Relaxed point defects in AgCuHgSnTe4 (I-4)

Each is one defect in a periodic cell, named by the atoms that it adds and removes. Nearby atoms may have rearranged, and its site needn't be the most stable one. Unless it was free, the lattice is the bulk crystal's, which may come from another functional.

Sn in place of one Ag atom (Ag5Cu6Hg6Sn7Te24, charge +2, atomic moments summing to 0.7 μB), relaxed in r2SCAN+rVV10:
48
Lattice="3.1833 -9.5499 -6.2056 3.1833 9.5499 -6.2056 9.5499 -3.1833 6.2056" pbc="T T T"
Sn 9.608 -0.062 -9.256
Hg 6.548 -3.3 -9.195
Hg 6.232 3.272 -9.192
Te 4.819 -4.866 -7.588
Te 7.892 -1.457 -7.56
Te 4.837 1.468 -7.563
Cu 6.352 -6.373 -6.264
Ag 9.506 -3.2 -6.168
Cu 6.358 0 -6.156
Cu 12.711 -0.015 -6.164
Ag 9.553 3.165 -6.213
Cu 6.386 6.36 -6.17
Te 7.814 -4.872 -4.797
Te 4.875 -1.554 -4.806
Te 11.224 -1.546 -4.798
Te 7.864 1.524 -4.803
Te 4.898 4.803 -4.82
Te 4.945 -7.806 -4.674
Te 14.146 -4.991 -4.657
Hg 3.298 0.157 -3.216
Hg 9.46 6.23 -3.209
Hg 9.536 -6.351 -3.097
Sn 6.368 -3.187 -3.103
Sn 12.702 -3.136 -3.066
Hg 9.527 -0.007 -3.101
Sn 12.672 3.142 -3.15
Sn 6.396 3.174 -3.111
Te 10.957 -10.961 -1.553
Te 1.792 -1.776 -1.551
Te 8.048 -8.066 -1.392
Te 4.721 -4.662 -1.389
Te 11.071 -4.666 -1.41
Te 8.002 -1.685 -1.413
Te 4.742 1.713 -1.396
Te 11.069 1.684 -1.41
Te 7.987 4.694 -1.39
Cu 9.528 -3.18 -0.065
Cu 9.534 3.187 -0.067
Ag 12.717 -6.349 -0.006
Ag 6.404 0.026 0.01
Ag 12.717 -0.004 0.003
Sn 12.726 6.339 -0.008
Te 11.034 -8.025 1.377
Te 8.077 -4.714 1.354
Te 10.998 -1.669 1.363
Te 4.686 -1.637 1.37
Te 8.067 1.694 1.4
Sn 9.602 0.053 3.045

Sn in place of one Cu atom (Ag6Cu5Hg6Sn7Te24, charge +3), relaxed in r2SCAN+rVV10:
48
Lattice="3.1833 -9.5499 -6.2056 3.1833 9.5499 -6.2056 9.5499 -3.1833 6.2056" pbc="T T T"
Hg 6.136 -3.354 -9.461
Te 7.972 -1.64 -7.809
Te 4.755 1.616 -7.797
Te 4.812 -4.906 -7.585
Cu 6.37 -6.364 -6.223
Sn 6.361 -0.022 -6.201
Ag 9.563 -3.2 -6.112
Ag 3.174 3.207 -6.129
Te 4.882 -7.922 -4.865
Te 14.217 -4.839 -4.902
Te 7.86 -4.883 -4.802
Te 11.308 -1.539 -4.822
Te 4.9 4.855 -4.827
Te 4.709 -1.615 -4.604
Te 8.017 1.602 -4.631
Hg 3.393 -6.211 -3.25
Sn 6.46 -9.449 -3.158
Sn 12.667 -3.329 -3.161
Hg 9.59 -6.399 -3.108
Sn 6.476 -3.252 -3.042
Hg 2.978 0.223 -2.952
Sn 6.295 3.251 -3.04
Hg 9.749 -0.203 -2.932
Te 11.086 -11.042 -1.427
Te 8.066 -8.063 -1.372
Te 11.018 -4.66 -1.371
Te 4.707 -4.621 -1.368
Te 1.648 -1.721 -1.419
Te 4.733 1.687 -1.352
Te 11.104 1.714 -1.396
Te 8.011 4.7 -1.404
Te 7.985 -1.656 -1.338
Ag 12.686 -6.378 -0.059
Ag 6.399 -6.341 -0.088
Cu 9.528 3.185 -0.057
Cu 9.597 -9.565 -0.023
Cu 9.486 -3.179 0.009
Cu 3.175 -3.137 0.002
Ag 6.348 0.002 0.104
Te 11.027 -8.031 1.397
Te 8.035 -4.722 1.411
Te 4.659 -1.676 1.433
Te 10.981 -1.637 1.37
Te 8.08 1.677 1.386
Sn 9.545 -6.363 3.077
Hg 6.39 -3.186 3.117
Sn 9.519 0.014 3.092
Ag 9.56 -3.19 6.126

Sn in place of one Cu atom (Ag6Cu5Hg6Sn7Te24, charge +1), relaxed in r2SCAN+rVV10:
48
Lattice="3.1833 -9.5499 -6.2056 3.1833 9.5499 -6.2056 9.5499 -3.1833 6.2056" pbc="T T T"
Hg 6.2 -3.315 -9.519
Te 8.115 -1.825 -7.972
Te 4.608 1.72 -7.976
Te 4.837 -4.883 -7.631
Sn 6.43 0.016 -6.282
Cu 6.335 -6.368 -6.23
Ag 9.502 -3.256 -6.06
Ag 3.208 3.106 -6.088
Te 14.168 -4.796 -4.873
Te 11.142 -1.455 -4.885
Te 4.861 -7.914 -4.85
Te 7.803 -4.906 -4.765
Te 4.935 4.789 -4.846
Te 4.707 -1.698 -4.524
Te 8.107 1.705 -4.429
Hg 3.261 -6.192 -3.293
Sn 6.437 -9.539 -3.213
Sn 12.577 -3.191 -3.242
Hg 9.574 -6.398 -3.091
Sn 12.742 3.177 -3.098
Hg 9.525 6.351 -3.093
Sn 6.403 -3.285 -2.989
Sn 6.363 3.294 -2.982
Hg 9.732 -0.102 -2.872
Hg 3.061 0.105 -2.938
Te 11.042 -11.016 -1.424
Te 7.988 -8.057 -1.428
Te 11.059 -4.649 -1.42
Te 4.734 1.722 -1.358
Te 4.671 -4.729 -1.343
Te 1.624 -1.717 -1.347
Te 8.03 -1.725 -1.34
Te 11.188 1.705 -1.307
Te 8.05 4.729 -1.314
Ag 12.743 -6.345 -0.093
Cu 9.515 -9.534 -0.048
Ag 6.416 -6.343 0.007
Cu 3.202 -3.165 0.006
Cu 9.559 -3.207 0.03
Ag 6.414 0.033 0.006
Cu 9.568 3.161 -0.048
Te 10.98 -7.966 1.307
Te 4.737 -1.66 1.341
Te 8.078 -4.699 1.448
Te 11.014 -1.674 1.436
Te 8.094 1.678 1.396
Sn 9.526 0.006 3.104
Ag 9.517 -3.152 6.156

Sn in place of one Cu atom (Ag6Cu5Hg6Sn7Te24, charge +2, atomic moments summing to 0.7 μB), relaxed in r2SCAN+rVV10:
48
Lattice="3.1833 -9.5499 -6.2056 3.1833 9.5499 -6.2056 9.5499 -3.1833 6.2056" pbc="T T T"
Hg 6.184 -3.346 -9.476
Te 8.027 -1.703 -7.884
Te 4.678 1.686 -7.891
Te 4.819 -4.893 -7.603
Cu 6.36 -6.352 -6.225
Sn 6.353 -0.011 -6.217
Ag 9.533 -3.215 -6.115
Ag 3.178 3.182 -6.121
Te 4.888 -7.917 -4.862
Te 14.203 -4.831 -4.882
Te 11.239 -1.518 -4.853
Te 7.841 -4.879 -4.788
Te 4.924 4.822 -4.835
Te 4.669 -1.684 -4.532
Te 8.074 1.646 -4.547
Hg 3.346 -6.21 -3.266
Sn 6.457 -9.494 -3.183
Sn 12.641 -3.268 -3.193
Hg 9.579 -6.386 -3.098
Hg 9.564 6.349 -3.093
Sn 6.44 -3.264 -3.018
Sn 6.335 3.253 -3.025
Hg 9.745 -0.162 -2.918
Hg 3.006 0.178 -2.942
Te 11.078 -11.04 -1.427
Te 8.041 -8.067 -1.402
Te 4.699 -4.674 -1.35
Te 11.036 -4.646 -1.391
Te 1.637 -1.72 -1.38
Te 4.732 1.71 -1.355
Te 11.123 1.72 -1.361
Te 8.022 4.712 -1.376
Te 7.999 -1.676 -1.344
Ag 12.694 -6.372 -0.072
Ag 6.42 -6.347 -0.05
Cu 9.563 -9.568 -0.042
Cu 9.512 -3.176 0.012
Cu 3.19 -3.15 0.005
Cu 9.53 3.186 -0.047
Ag 6.372 0.022 0.063
Te 11.001 -8.021 1.359
Te 8.068 -4.713 1.423
Te 4.704 -1.675 1.394
Te 10.996 -1.646 1.397
Te 8.081 1.681 1.396
Sn 9.557 -6.372 3.092
Sn 9.522 0.013 3.097
Ag 9.544 -3.176 6.155

Sn in place of one Hg atom (Ag6Cu6Hg5Sn7Te24, charge +2), relaxed in r2SCAN+rVV10:
48
Lattice="3.1833 -9.5499 -6.2056 3.1833 9.5499 -6.2056 9.5499 -3.1833 6.2056" pbc="T T T"
Hg 6.366 -3.195 -9.303
Sn 6.384 3.161 -9.306
Sn 9.606 -0.076 -9.24
Te 4.83 -4.878 -7.622
Te 7.87 -1.486 -7.589
Te 4.833 1.501 -7.6
Cu 6.368 -6.339 -6.23
Ag 9.553 -3.174 -6.203
Cu 6.382 0.037 -6.193
Ag 9.53 3.176 -6.174
Cu 6.322 6.342 -6.203
Te 4.919 -7.899 -4.792
Te 7.881 -4.869 -4.812
Te 14.245 -4.848 -4.815
Te 4.861 -1.514 -4.832
Te 11.254 -1.521 -4.804
Te 7.842 1.537 -4.755
Te 4.87 4.82 -4.78
Sn 6.417 -3.15 -3.193
Sn 12.713 -3.229 -3.158
Hg 9.594 -6.391 -3.104
Hg 3.187 0.021 -3.105
Hg 9.55 -0.015 -3.098
Sn 6.353 3.192 -3.071
Hg 9.534 6.345 -3.098
Sn 12.689 3.204 -3.039
Te 11.099 -11.042 -1.459
Te 8.037 -8.044 -1.381
Te 4.708 -4.654 -1.422
Te 11.078 -4.655 -1.393
Te 1.663 -1.684 -1.4
Te 7.986 -1.701 -1.404
Te 4.698 1.685 -1.388
Te 11.048 1.69 -1.378
Te 8.015 4.684 -1.397
Ag 12.73 -12.708 -0.008
Cu 9.576 -9.579 -0.041
Ag 12.733 -6.373 -0.017
Cu 9.516 -3.178 -0.035
Ag 6.374 0.009 0.015
Ag 12.711 0.004 0.026
Cu 9.54 3.211 -0.006
Te 11.041 -8.052 1.412
Te 8.079 -4.723 1.391
Te 4.663 -1.671 1.372
Te 11.022 -1.695 1.38
Te 8.081 1.657 1.388
Sn 9.576 0.004 3.067

Hg in place of one Ag atom (Ag11Cu12Hg13Sn12Te48, charge +1), relaxed in r2SCAN+rVV10:
96
Lattice="-9.5499 -9.5499 -6.2056 9.5499 -9.5499 -6.2056 6.3666 -6.3666 12.4113" pbc="T T T"
Hg 0.004 -19.089 -12.403
Te 1.733 -17.388 -10.941
Hg -0.069 -15.866 -9.264
Te 1.53 -20.579 -7.595
Te -4.838 -14.21 -7.615
Te 1.539 -14.215 -7.603
Cu 0.007 -19.096 -6.198
Ag -3.192 -15.904 -6.194
Ag 3.191 -15.912 -6.197
Cu -6.36 -12.734 -6.2
Cu 0.011 -12.732 -6.205
Cu 6.37 -12.733 -6.212
Ag 3.176 -9.544 -6.201
Te 4.884 -20.628 -4.804
Te 1.489 -17.562 -4.8
Te -1.475 -14.26 -4.807
Te 4.891 -14.253 -4.797
Te -4.867 -11.207 -4.811
Te 1.484 -11.198 -4.802
Te -1.477 -7.891 -4.807
Te 4.875 -7.889 -4.808
Te 7.835 -11.249 -4.734
Hg 3.186 -19.093 -3.103
Sn 0.004 -15.909 -3.102
Sn 6.372 -15.92 -3.106
Hg 9.625 -12.795 -3.056
Hg -3.166 -12.744 -3.101
Hg 3.175 -12.731 -3.107
Sn -6.335 -9.588 -3.084
Sn 0.003 -9.546 -3.105
Sn 6.343 -9.513 -3.08
Hg -3.181 -6.384 -3.112
Hg 3.172 -6.365 -3.094
Te 4.666 -23.74 -1.473
Te -1.645 -17.398 -1.41
Te 4.717 -17.395 -1.408
Te 1.66 -14.433 -1.407
Te 8.015 -14.436 -1.398
Te -1.654 -11.027 -1.414
Te 4.715 -11.036 -1.404
Te -4.714 -8.068 -1.4
Te 1.657 -8.071 -1.404
Te 8.019 -8.065 -1.383
Te -1.658 -4.674 -1.398
Ag 0.003 -19.099 -0.005
Ag 6.37 -19.09 -0.004
Cu -3.174 -15.912 -0.012
Cu 3.193 -15.913 -0.003
Cu 9.557 -15.914 -0.002
Ag 0.009 -12.722 -0.019
Ag 6.368 -12.731 0.005
Cu -3.178 -9.552 -0.002
Cu 3.193 -9.549 0.001
Ag -0.002 -6.375 -0.004
Te 4.662 -20.737 1.391
Te 1.708 -17.447 1.391
Te 8.071 -17.439 1.4
Te -1.692 -14.383 1.38
Te 4.669 -14.384 1.401
Te 11.034 -14.382 1.405
Te 1.703 -11.077 1.396
Te 8.074 -11.081 1.403
Te -1.699 -8.022 1.4
Te 4.674 -8.022 1.406
Te 1.71 -4.727 1.39
Sn 3.187 -19.086 3.108
Sn 9.543 -19.102 3.095
Hg 12.683 -15.993 3.058
Hg 6.368 -15.916 3.1
Hg 0.06 -15.85 3.054
Sn -3.142 -12.709 3.079
Sn 3.196 -12.72 3.094
Sn 9.548 -12.735 3.108
Hg 6.378 -9.552 3.099
Hg 0.014 -9.544 3.089
Sn 3.194 -6.375 3.104
Te 4.846 -17.616 4.804
Te 11.188 -17.626 4.814
Te 1.548 -14.205 4.805
Te 7.896 -14.216 4.802
Te 11.21 -11.252 4.797
Te -1.522 -11.24 4.805
Te 4.844 -11.246 4.797
Te 1.53 -7.845 4.796
Te 4.837 -4.881 4.797
Ag 3.193 -15.914 6.205
Cu 0.015 -12.72 6.192
Cu 6.374 -12.729 6.203
Cu 12.73 -12.731 6.212
Ag 3.177 -9.553 6.189
Ag 3.186 -3.188 6.211
Te 1.49 -11.204 7.614
Te 7.855 -11.198 7.606
Te 4.886 -7.893 7.585
Sn 6.331 -9.571 9.287
Te 8.069 -8.087 10.943

Hg in place of one Cu atom (Ag12Cu11Hg13Sn12Te48, charge +1), relaxed in r2SCAN+rVV10:
96
Lattice="-9.5499 -9.5499 -6.2056 9.5499 -9.5499 -6.2056 6.3666 -6.3666 12.4113" pbc="T T T"
Te 1.712 -17.458 -11.041
Hg 0.087 -15.834 -9.404
Te 1.648 -20.746 -7.773
Te -4.85 -14.213 -7.624
Te 1.531 -14.208 -7.613
Ag 3.236 -15.873 -6.266
Cu -6.359 -12.731 -6.211
Cu 0.008 -12.732 -6.205
Cu 6.378 -12.728 -6.207
Ag 3.174 -9.574 -6.207
Te 4.905 -20.635 -4.803
Te -1.478 -14.257 -4.807
Te 4.898 -14.244 -4.796
Te -4.853 -11.213 -4.832
Te 1.485 -11.214 -4.793
Te 7.859 -11.181 -4.832
Te -1.482 -7.907 -4.802
Te 4.858 -7.895 -4.828
Te 1.654 -17.454 -4.635
Hg 9.468 -12.838 -3.207
Sn 6.31 -9.578 -3.151
Sn -6.308 -9.531 -3.154
Sn -0.024 -15.866 -3.054
Sn 6.364 -15.926 -3.112
Hg 3.168 -12.752 -3.106
Hg -3.186 -12.739 -3.094
Sn -0.003 -9.561 -3.102
Hg -3.169 -6.367 -3.113
Hg 3.173 -6.38 -3.099
Hg 3.294 -19.194 -3.001
Te 7.895 -7.905 -1.563
Te 4.705 -23.759 -1.406
Te -1.639 -17.404 -1.375
Te 4.738 -17.382 -1.372
Te 8.02 -14.451 -1.407
Te 1.653 -14.417 -1.368
Te -1.654 -11.041 -1.406
Te 4.7 -11.035 -1.404
Te -4.698 -8.078 -1.406
Te 1.646 -8.078 -1.408
Te -1.657 -4.667 -1.405
Ag 6.316 -12.784 -0.06
Ag 6.388 -19.103 0.003
Cu -3.173 -15.918 0.006
Cu 3.18 -15.919 0.007
Cu 9.553 -15.922 0.002
Ag -0.011 -12.722 0.019
Cu -3.169 -9.551 -0.001
Cu 3.175 -9.556 -0.002
Hg 9.547 -9.548 0.007
Ag -0.014 -6.379 -0.019
Ag 6.312 -6.326 0.069
Te 4.656 -20.733 1.378
Te 1.706 -17.45 1.411
Te 8.073 -17.447 1.407
Te -1.695 -14.389 1.41
Te 4.655 -14.4 1.419
Te 11.036 -14.407 1.412
Te 1.699 -11.076 1.41
Te -1.696 -8.024 1.403
Te 4.649 -8.03 1.41
Te 1.717 -4.742 1.362
Te 7.903 -11.205 1.569
Sn 3.188 -19.101 3.108
Sn 9.56 -19.097 3.102
Hg 0.005 -15.923 3.103
Hg 6.366 -15.933 3.1
Hg 12.753 -15.94 3.112
Sn -3.17 -12.745 3.111
Sn 3.175 -12.733 3.106
Hg 0.001 -9.554 3.105
Sn 3.173 -6.368 3.111
Sn 9.571 -12.798 3.156
Hg 6.266 -9.48 3.208
Te 4.844 -17.627 4.801
Te 11.206 -17.624 4.805
Te 1.529 -14.221 4.795
Te 7.876 -14.244 4.826
Te -1.524 -11.255 4.802
Te 4.803 -11.267 4.843
Te 11.187 -11.253 4.829
Te 1.526 -7.853 4.806
Te 4.851 -4.902 4.799
Ag -3.174 -15.911 6.17
Ag 3.195 -15.912 6.185
Cu 0.015 -12.729 6.2
Cu 6.365 -12.74 6.214
Cu 12.732 -12.735 6.207
Ag 9.546 -9.553 6.245
Ag 3.168 -9.536 6.228
Ag 3.22 -3.232 6.271
Te 1.482 -11.209 7.617
Te 7.843 -11.212 7.617
Te 4.893 -7.898 7.607
Sn 6.364 -9.555 9.311
Te 8.024 -8.076 11

Ag in place of one Hg atom (Ag13Cu12Hg11Sn12Te48, charge -1), relaxed in r2SCAN+rVV10:
96
Lattice="-9.5499 -9.5499 -6.2056 9.5499 -9.5499 -6.2056 6.3666 -6.3666 12.4113" pbc="T T T"
Ag 0.014 -19.077 -12.387
Te 1.667 -17.398 -10.981
Ag 0.001 -15.932 -9.305
Te 1.537 -20.564 -7.623
Te -1.488 -17.594 -7.647
Te -4.827 -14.2 -7.614
Te 1.469 -14.238 -7.649
Ag 3.176 -22.273 -6.214
Ag 3.159 -15.881 -6.237
Cu -6.359 -12.721 -6.204
Cu -0.001 -12.734 -6.213
Cu 6.37 -12.73 -6.205
Ag 3.187 -9.549 -6.197
Te 4.877 -20.626 -4.802
Te 1.486 -17.565 -4.813
Te -1.492 -14.262 -4.811
Te 4.876 -14.26 -4.811
Te -4.873 -11.199 -4.793
Te 1.478 -11.206 -4.806
Te 7.842 -11.19 -4.798
Te -1.492 -7.892 -4.801
Te 4.893 -7.896 -4.804
Hg 3.172 -19.089 -3.107
Sn -0.001 -15.912 -3.116
Sn 6.354 -15.905 -3.103
Hg -3.183 -12.742 -3.111
Hg 3.181 -12.73 -3.106
Hg 9.548 -12.722 -3.106
Sn -6.392 -9.512 -3.144
Sn 0.008 -9.547 -3.111
Sn 6.392 -9.516 -3.07
Hg -3.199 -6.365 -3.099
Hg 3.2 -6.366 -3.103
Te 4.711 -23.762 -1.402
Te -1.655 -17.392 -1.41
Te 4.715 -17.398 -1.405
Te 1.646 -14.435 -1.408
Te 8.021 -14.436 -1.409
Te -1.656 -11.024 -1.415
Te 4.708 -11.031 -1.414
Te -4.728 -8.074 -1.401
Te 1.652 -8.064 -1.405
Te -1.653 -4.658 -1.409
Cu 3.197 -22.263 0.007
Ag 6.338 -19.109 0.033
Cu -3.182 -15.913 0.001
Cu 3.184 -15.914 -0.004
Cu 9.552 -15.913 0.003
Ag -0.008 -12.728 -0.002
Ag 6.366 -12.73 -0.007
Cu -3.183 -9.549 0.001
Cu 3.185 -9.549 0.001
Cu 9.542 -9.543 -0.011
Ag -0.003 -6.361 0.003
Ag 6.384 -6.386 -0.033
Te 4.704 -20.801 1.447
Te 1.694 -17.437 1.405
Te 8.07 -17.449 1.405
Te -1.704 -14.381 1.412
Te 4.672 -14.387 1.401
Te 11.034 -14.379 1.409
Te 1.692 -11.074 1.406
Te 8.064 -11.072 1.395
Te -1.704 -8.016 1.41
Te 4.672 -8.013 1.397
Te 1.702 -4.705 1.401
Sn 3.209 -19.126 3.062
Sn 9.514 -19.121 3.144
Hg 0.002 -15.919 3.107
Hg 6.37 -15.924 3.106
Hg 12.726 -15.913 3.12
Sn -3.189 -12.723 3.114
Sn 3.181 -12.736 3.102
Sn 9.542 -12.719 3.103
Hg -0.014 -9.556 3.112
Hg 6.364 -9.552 3.099
Sn 3.18 -6.37 3.097
Te 4.825 -17.623 4.792
Te 11.198 -17.622 4.801
Te 1.523 -14.202 4.799
Te 7.9 -14.215 4.802
Te 11.203 -11.255 4.802
Te -1.541 -11.244 4.812
Te 4.827 -11.248 4.804
Te 1.526 -7.845 4.8
Te 4.828 -4.89 4.799
Ag 3.18 -15.913 6.195
Cu -0.01 -12.736 6.209
Cu 6.366 -12.733 6.203
Ag 3.173 -9.544 6.217
Ag 9.547 -9.547 6.206
Te 1.467 -11.193 7.615
Te 7.848 -11.205 7.611
Te 4.88 -7.887 7.615
Sn 6.372 -9.541 9.312
Te 8.01 -8.062 11.015

One Cu vacancy (Ag12Cu11Hg12Sn12Te48, charge -1), relaxed in r2SCAN+rVV10:
95
Lattice="-9.5499 -9.5499 -6.2056 9.5499 -9.5499 -6.2056 6.3666 -6.3666 12.4113" pbc="T T T"
Te 1.698 -17.442 -10.977
Hg -0.08 -16 -9.219
Te -4.83 -14.229 -7.599
Te 1.532 -14.246 -7.593
Te 1.451 -20.414 -7.533
Ag -3.124 -15.962 -6.282
Cu 0.001 -12.742 -6.207
Cu 6.364 -12.738 -6.2
Ag 3.178 -9.562 -6.197
Ag 9.539 -9.556 -6.164
Ag 3.121 -15.988 -6.092
Te 1.307 -17.633 -4.867
Te 4.847 -20.635 -4.812
Te -1.487 -14.271 -4.794
Te 4.873 -14.285 -4.806
Te -4.878 -11.206 -4.801
Te 1.477 -11.21 -4.79
Te 7.833 -11.215 -4.765
Te -1.488 -7.887 -4.793
Te 4.872 -7.89 -4.81
Hg 3.093 -19.02 -3.185
Sn 0.034 -15.92 -3.109
Sn 6.369 -15.91 -3.083
Hg -3.187 -12.758 -3.1
Hg 3.207 -12.728 -3.086
Sn -6.383 -9.585 -3.083
Sn -0.003 -9.546 -3.096
Sn 6.371 -9.51 -3.084
Hg -3.204 -6.38 -3.08
Hg 3.18 -6.366 -3.104
Hg 9.627 -12.661 -3.012
Te 4.712 -23.777 -1.396
Te -1.666 -17.388 -1.433
Te 4.692 -17.418 -1.421
Te 1.654 -14.422 -1.394
Te 8.009 -14.415 -1.387
Te -1.665 -11.027 -1.403
Te 4.731 -11.035 -1.394
Te -4.74 -8.064 -1.393
Te 1.65 -8.063 -1.393
Te -1.656 -4.669 -1.401
Te 8.069 -8.219 -1.323
Ag 12.645 -12.674 -0.088
Cu 3.19 -22.278 0.001
Ag 6.35 -19.101 0.006
Cu 3.191 -15.918 0
Cu 9.556 -15.908 -0.002
Ag -0.007 -12.724 0.009
Cu -3.202 -9.553 0.004
Cu 3.198 -9.544 0.003
Ag -0.005 -6.363 0.024
Cu 3.182 -3.189 0.004
Ag 6.421 -12.671 0.108
Te 8.232 -11.017 1.33
Te 4.68 -20.772 1.433
Te 1.696 -17.45 1.4
Te 8.07 -17.449 1.396
Te -1.709 -14.383 1.408
Te 4.674 -14.374 1.397
Te 11.032 -14.372 1.411
Te 1.704 -11.074 1.41
Te -1.712 -8.025 1.415
Te 4.691 -8.015 1.404
Te 1.686 -4.697 1.433
Hg 6.454 -9.637 3.02
Sn 3.174 -19.11 3.103
Sn 9.528 -19.117 3.112
Hg -0.012 -15.926 3.101
Hg 6.362 -15.924 3.094
Hg 12.712 -15.915 3.1
Sn -3.212 -12.726 3.097
Sn 3.187 -12.735 3.107
Sn 9.51 -12.725 3.096
Hg -0.009 -9.56 3.111
Sn 3.191 -6.377 3.096
Te 4.834 -17.624 4.794
Te 11.193 -17.63 4.802
Te 1.524 -14.217 4.799
Te 7.887 -14.232 4.807
Te -1.544 -11.259 4.803
Te 11.206 -11.261 4.778
Te 4.851 -11.238 4.78
Te 1.528 -7.851 4.798
Te 4.804 -4.876 4.821
Ag 3.186 -15.914 6.204
Cu -0.009 -12.741 6.21
Cu 6.366 -12.73 6.203
Ag 3.181 -9.557 6.204
Ag 9.544 -9.547 6.171
Cu 6.362 -6.365 6.202
Te 1.479 -11.206 7.611
Te 7.852 -11.194 7.606
Te 4.879 -7.896 7.614
Sn 6.364 -9.551 9.311
Te 8.009 -8.068 11.018

Cu in place of one Hg atom (Ag12Cu13Hg11Sn12Te48, charge -1), relaxed in r2SCAN+rVV10:
96
Lattice="-9.5499 -9.5499 -6.2056 9.5499 -9.5499 -6.2056 6.3666 -6.3666 12.4113" pbc="T T T"
Ag 0.042 -19.041 -12.358
Te 1.545 -17.294 -10.862
Cu -0.008 -15.902 -9.3
Te -1.387 -17.477 -7.756
Te 1.37 -14.341 -7.739
Te 1.535 -20.572 -7.624
Te -4.816 -14.21 -7.608
Cu -0.019 -19.046 -6.28
Ag 3.122 -15.864 -6.274
Cu -0.002 -12.785 -6.25
Cu -6.353 -12.724 -6.21
Cu 6.367 -12.737 -6.201
Ag 3.183 -9.551 -6.195
Te 4.886 -20.631 -4.804
Te 1.484 -17.565 -4.817
Te -1.503 -14.267 -4.804
Te 4.866 -14.275 -4.821
Te -4.912 -11.165 -4.792
Te 1.474 -11.235 -4.834
Te 7.843 -11.18 -4.813
Te -1.484 -7.895 -4.805
Te 4.901 -7.895 -4.816
Hg 3.174 -19.086 -3.109
Sn 0.005 -15.911 -3.111
Sn 6.348 -15.92 -3.102
Hg -3.201 -12.729 -3.121
Hg 3.205 -12.709 -3.11
Hg 9.54 -12.713 -3.117
Sn 0.007 -9.567 -3.128
Sn -6.433 -9.473 -3.135
Sn 6.433 -9.48 -3.084
Hg -3.206 -6.373 -3.102
Hg 3.22 -6.372 -3.103
Te 4.703 -23.773 -1.403
Te -1.646 -17.402 -1.408
Te 4.722 -17.418 -1.385
Te 1.664 -14.426 -1.41
Te 8.015 -14.436 -1.413
Te -1.655 -11.031 -1.419
Te 4.751 -11.001 -1.423
Te -4.734 -8.071 -1.398
Te 1.653 -8.077 -1.424
Te -1.653 -4.664 -1.411
Ag 6.417 -6.418 -0.065
Cu 3.244 -22.241 0.047
Ag 0.012 -19.097 0.008
Cu -3.174 -15.918 -0.001
Cu 3.194 -15.915 0.002
Cu 9.552 -15.916 0.003
Ag 0 -12.726 -0.002
Ag 6.368 -12.724 0.005
Ag 12.725 -12.726 -0.008
Cu -3.179 -9.549 -0.003
Cu 3.197 -9.548 -0.007
Ag 0.004 -6.368 -0.008
Ag 6.324 -19.144 0.07
Te 1.733 -17.467 1.416
Te 8.072 -17.457 1.406
Te -1.689 -14.389 1.411
Te 4.666 -14.375 1.418
Te 11.026 -14.373 1.413
Te 1.706 -11.072 1.406
Te 8.082 -11.041 1.373
Te -1.7 -8.014 1.405
Te 4.687 -8.014 1.385
Te 1.707 -4.708 1.398
Te 4.802 -20.888 1.544
Sn 3.243 -19.162 3.076
Sn 9.476 -19.16 3.141
Hg 0.025 -15.935 3.103
Hg 6.372 -15.93 3.108
Hg 12.705 -15.929 3.124
Sn -3.186 -12.739 3.111
Sn 3.161 -12.741 3.124
Sn 9.557 -12.69 3.103
Hg -0.016 -9.566 3.113
Hg 6.37 -9.559 3.093
Sn 3.192 -6.371 3.09
Te 11.168 -17.654 4.8
Te 4.827 -17.622 4.799
Te 1.487 -14.202 4.834
Te 7.909 -14.202 4.792
Te -1.541 -11.252 4.815
Te 4.828 -11.245 4.804
Te 11.235 -11.248 4.825
Te 1.532 -7.845 4.795
Te 4.834 -4.888 4.801
Ag 3.173 -15.912 6.193
Cu 6.375 -12.729 6.204
Ag 3.171 -9.545 6.226
Cu -0.065 -12.757 6.275
Te 1.462 -11.196 7.617
Te 7.855 -11.198 7.623
Te 4.885 -7.887 7.619
Sn 6.377 -9.535 9.322
Te 8.018 -8.044 11.029
